Relaxed crystal structures

CoFeTa4O12 (Cmmm), relaxed in r2SCAN+U:
{"group": "Cmmm", "cell": {"a": 6.718, "b": 6.745, "c": 9.182}, "sites": [["Co", "2a", 0, 0, 0], ["Fe", "2c", 0.5, 0, 0.5], ["Ta", "4k", 0, 0, 0.3302], ["Ta", "4l", 0, 0.5, 0.1685], ["O", "4h", 0.1889, 0, 0.5], ["O", "4i", 0, 0.3119, 0], ["O", "8n", 0, 0.2932, 0.32], ["O", "8o", 0.2046, 0, 0.1769]]}

KCoO2 (Pna21), relaxed in r2SCAN+U:
{"group": "Pna2_1", "cell": {"a": 5.587, "b": 7.972, "c": 5.496}, "sites": [["K", "4a", 0.5644, 0.1245, 0.49], ["Co", "4a", 0.0041, 0.1298, -0.0168], ["O", "4a", 0.0555, 0.0649, 0.2942], ["O", "4a", 0.3101, 0.2043, 0.8795]]}

RbCoO2 (Pna21), relaxed in r2SCAN+U:
{"group": "Pna2_1", "cell": {"a": 5.611, "b": 8.39, "c": 5.613}, "sites": [["Rb", "4a", 0.4724, 0.1226, 0.495], ["Co", "4a", 0.0284, 0.1248, 0.0111], ["O", "4a", 0.9834, 0.0527, 0.3288], ["O", "4a", 0.3467, 0.1987, 0.9832]]}

CsCoO2 (Pna21), relaxed in r2SCAN+U:
{"group": "Pna2_1", "cell": {"a": 5.89, "b": 8.362, "c": 5.867}, "sites": [["Cs", "4a", 0.539, 0.1231, 0.503], ["Co", "4a", -0.0109, 0.1274, 0.0016], ["O", "4a", 0.028, 0.038, 0.2779], ["O", "4a", 0.2705, 0.2306, 0.9328]]}

Rb2CoFeO4 (Pc), relaxed in r2SCAN+U:
{"group": "Pn", "cell": {"a": 5.705, "b": 5.696, "c": 8.298, "beta": 90.19}, "sites": [["Rb", "2a", 0.495, 0.212, 0.124], ["Rb", "2a", 1.0025, 0.2831, 0.8803], ["Co", "2a", 0.0159, 0.7878, 0.128], ["Fe", "2a", 0.5192, 0.712, 0.8782], ["O", "2a", 0.3215, 0.7427, 0.054], ["O", "2a", 0.8268, 0.7634, 0.9486], ["O", "2a", 0.9586, 0.0898, 0.2056], ["O", "2a", 0.4918, 0.4034, 0.8055]]}

Cs4CoFe3O8 (P1), relaxed in r2SCAN+U:
{"group": "P1", "cell": {"a": 6.037, "b": 6.021, "c": 8.184, "alpha": 90.19, "beta": 89.82, "gamma": 89.48}, "sites": [["Cs", "1a", 0.5, 0.23, 0.124], ["Cs", "1a", -0.0216, 0.8599, 0.6249], ["Cs", "1a", 0.0003, 0.3637, 0.8857], ["Cs", "1a", 0.4792, 0.7314, 0.3818], ["Co", "1a", 0.0007, 0.8319, 0.1315], ["Fe", "1a", 0.4772, 0.2589, 0.6295], ["Fe", "1a", 0.5007, 0.7593, 0.8808], ["Fe", "1a", -0.0225, 0.3296, 0.3749], ["O", "1a", 0.2742, 0.7691, 0.035], ["O", "1a", 0.7104, 0.2628, 0.4792], ["O", "1a", 0.7691, 0.8171, 0.9844], ["O", "1a", 0.2093, 0.3229, 0.5245], ["O", "1a", 1.0247, 0.1173, 0.2111], ["O", "1a", 0.4588, 0.9751, 0.7198], ["O", "1a", 0.5176, 0.4746, 0.791], ["O", "1a", 0.9528, 0.6132, 0.2866]]}

Rb3CoFe3O8 (P1), relaxed in r2SCAN+U:
{"group": "P1", "cell": {"a": 5.72, "b": 5.758, "c": 8.051, "alpha": 91.49, "beta": 90.45, "gamma": 89.3}, "sites": [["Rb", "1a", 0.497, 0.212, 0.124], ["Rb", "1a", 1.013, 0.7513, 0.7151], ["Rb", "1a", 0.5166, 0.7032, 0.4205], ["Co", "1a", 0.0023, 0.7595, 0.1788], ["Fe", "1a", 0.5266, 0.2065, 0.6639], ["Fe", "1a", 0.5025, 0.6973, 0.9188], ["Fe", "1a", 0.0291, 0.2568, 0.4245], ["O", "1a", 0.2779, 0.7743, 0.0781], ["O", "1a", 0.8293, 0.2708, 0.5997], ["O", "1a", 0.7772, 0.6658, 1.04], ["O", "1a", 0.3377, 0.1875, 0.4725], ["O", "1a", 0.9234, 0.0369, 0.2669], ["O", "1a", 0.5274, 0.9169, 0.7609], ["O", "1a", 0.4153, 0.4312, 0.8113], ["O", "1a", 1.0263, 0.5613, 0.3462]]}

CsCoFeO4 (P31c), relaxed in r2SCAN+U:
{"group": "P31c", "cell": {"a": 5.601, "c": 9.41}, "sites": [["Cs", "2a", 0, 0, 0], ["Co", "2b", "1/3", "2/3", 0.1902], ["Fe", "2b", "1/3", "2/3", 0.8065], ["O", "2b", "1/3", "2/3", 0.0013], ["O", "6c", 0.0064, 0.398, 0.2484]]}
